Relaxed point defects in ScSbTe3 (P21/m)

Each is one defect in a periodic cell, named by the atoms that it adds and removes. Nearby atoms may have rearranged, and its site needn't be the most stable one. Unless it was free, the lattice is the bulk crystal's, which may come from another functional.

One Sb vacancy (Sb11Sc12Te36), relaxed in r2SCAN+rVV10:
59
Lattice="-4.8961 0 -10.2882 0 -12.4994 0 -5.0646 -12.4994 20.6581" pbc="T T T"
Sc -4.438 -11.459 -8.59
Sc -4.387 -7.289 -8.539
Sc -4.372 -3.107 -8.509
Te -5.454 -13.523 -6.768
Te -5.556 -9.372 -6.812
Te -5.475 -5.207 -6.798
Te -2.895 -9.372 -3.658
Te -2.915 -13.487 -3.573
Te -2.934 -5.19 -3.63
Te -6.358 -11.303 -2.783
Sb -4.265 -7.375 -2.264
Sb -4.242 -3.011 -2.209
Te -5.595 -9.915 -0.461
Te -1.836 -11.469 -0.075
Te -1.769 -7.27 -0.078
Te -1.749 -3.146 -0.045
Te -5.68 -5.265 0.13
Te -5.655 -13.684 0.176
Sc -6.883 -15.639 1.845
Sc -6.891 -11.58 1.752
Sc -6.962 -7.1 1.918
Sb -3.094 -9.415 2.044
Sb -3.056 -13.56 2.125
Sb -3.101 -5.205 2.13
Te -7.941 -9.398 3.394
Te -8.081 -17.673 3.639
Te -8.034 -13.555 3.555
Te -4.462 -11.464 3.573
Te -4.5 -7.318 3.57
Te -4.451 -15.637 3.651
Te -5.554 -9.389 6.708
Te -5.474 -17.695 6.766
Te -5.448 -13.51 6.8
Te -1.986 -7.235 6.812
Te -1.95 -15.509 6.853
Sb -6.895 -19.775 8.225
Sb -6.866 -15.623 8.247
Sb -6.941 -11.463 8.231
Sc -3.225 -9.269 8.531
Sc -3.025 -17.665 8.571
Sc -3.048 -13.547 8.686
Te -4.246 -19.748 10.307
Te -4.283 -15.63 10.316
Te -4.339 -11.439 10.303
Te -8.252 -21.868 10.413
Te -8.217 -17.7 10.425
Te -8.24 -13.531 10.416
Sb -5.652 -21.871 12.46
Sb -5.685 -17.682 12.515
Sb -5.658 -13.518 12.483
Te -7.032 -23.93 13.959
Te -7.024 -19.797 13.988
Te -7.025 -15.599 14.002
Te -4.526 -11.461 17.133
Te -4.482 -19.796 17.156
Te -4.464 -15.613 17.174
Sc -5.709 -21.876 18.826
Sc -5.697 -13.543 18.837
Sc -5.603 -17.703 18.864
